Relaxed structures: Fm-3m PtSn2(110) on Fm-3m TaN(100)

2 cells of PtSn2(110) on 6 of TaN(100), with [001] along [011]; the film is strained by +2.0% and −3.9% in the plane and +0.9% along its normal. The learned potential PET-MAD placed the film on the substrate, for up to three pairs of terminations. DFT then relaxed up to 6 Å on each side of the interface, with the rest of the substrate held and the rest of the film rigid, and the same atoms of each slab alone.

The strained slab of Fm-3m PtSn2(110) alone (12 Pt and 24 Sn atoms), relaxed in r2SCAN+rVV10:
36
Lattice="6.2063 0 0 0 9.3095 0 0 0 25.6" pbc="T T F"
Sn 2.819 2.591 6.945
Sn 5.987 2.591 6.947
Sn 2.819 7.246 6.945
Sn 5.987 7.246 6.946
Pt 4.404 0.265 7.228
Pt 4.404 4.92 7.228
Sn 2.82 0.263 9.318
Sn 5.99 0.263 9.318
Sn 2.82 4.918 9.318
Sn 5.989 4.918 9.318
Pt 1.301 2.59 9.444
Pt 1.301 7.245 9.444
Pt 4.407 0.262 11.649
Sn 2.861 2.589 11.648
Pt 4.407 4.917 11.649
Sn 2.861 7.244 11.648
Sn 5.952 2.59 11.65
Sn 5.952 7.245 11.65
Sn 2.849 0.263 13.953
Sn 5.964 0.262 13.951
Pt 1.304 2.589 13.952
Sn 2.849 4.918 13.953
Sn 5.964 4.917 13.951
Pt 1.304 7.244 13.952
Pt 4.407 0.263 16.19
Pt 4.407 4.918 16.19
Sn 2.875 2.59 16.268
Sn 5.936 2.591 16.266
Sn 2.875 7.245 16.268
Sn 5.936 7.246 16.266
Pt 1.301 2.593 18.409
Pt 1.301 7.248 18.409
Sn 5.928 0.264 18.641
Sn 5.928 4.918 18.641
Sn 2.879 0.267 18.65
Sn 2.879 4.922 18.65
